Relaxed crystal structures

AgI (P63mc), relaxed in r2SCAN+D4:
{"group": "P6_3mc", "cell": {"a": 4.473, "c": 14.967}, "sites": [["Ag", "2a", 0, 0, 0], ["Ag", "2b", "1/3", "2/3", 0.1042], ["I", "2a", 0, 0, 0.1916], ["I", "2b", "1/3", "2/3", 0.9125]]}

AgI (Fm-3m), relaxed in r2SCAN+D4:
{"group": "Fm-3m", "cell": {"a": 6.089}, "sites": [["Ag", "4a", 0, 0, 0], ["I", "4b", 0.5, 0.5, 0.5]]}

AgI (P63/mmc), relaxed in r2SCAN+D4:
{"group": "P6_3/mmc", "cell": {"a": 4.123, "c": 7.84}, "sites": [["Ag", "2c", "1/3", "2/3", 0.25], ["I", "2a", 0, 0, 0]]}

AgI (R3m), relaxed in r2SCAN+D4:
{"group": "R3m", "cell": {"a": 4.334, "c": 23.829}, "sites": [["Ag", "3a", 0, 0, 0.1166], ["Ag", "3a", 0, 0, 0.6059], ["I", "3a", 0, 0, 0.0017], ["I", "3a", 0, 0, 0.842]]}

AgI (P3m1), relaxed in r2SCAN+D4:
{"group": "P3m1", "cell": {"a": 4.479, "c": 7.353}, "sites": [["Ag", "1a", 0, 0, 0.3679], ["Ag", "1b", "1/3", "2/3", 0.8206], ["I", "1a", 0, 0, -0.008], ["I", "1c", "2/3", "1/3", 0.5364]]}

AgI (P3m1), relaxed in r2SCAN+D4:
{"group": "P3m1", "cell": {"a": 4.35, "c": 18.022}, "sites": [["Ag", "1a", 0, 0, 0.1506], ["Ag", "1b", "1/3", "2/3", 0.3373], ["Ag", "1c", "2/3", "1/3", 0.5295], ["Ag", "1a", 0, 0, 0.7222], ["Ag", "1b", "1/3", "2/3", 0.9163], ["I", "1a", 0, 0, 0.0007], ["I", "1c", "2/3", "1/3", 0.2319], ["I", "1a", 0, 0, 0.4256], ["I", "1b", "1/3", "2/3", 0.6185], ["I", "1c", "2/3", "1/3", 0.8113]]}

AgI (P63mc), relaxed in r2SCAN+D4:
{"group": "P6_3mc", "cell": {"a": 4.622, "c": 7.56}, "sites": [["Ag", "2b", "1/3", "2/3", 0], ["I", "2b", "1/3", "2/3", 0.3745]]}
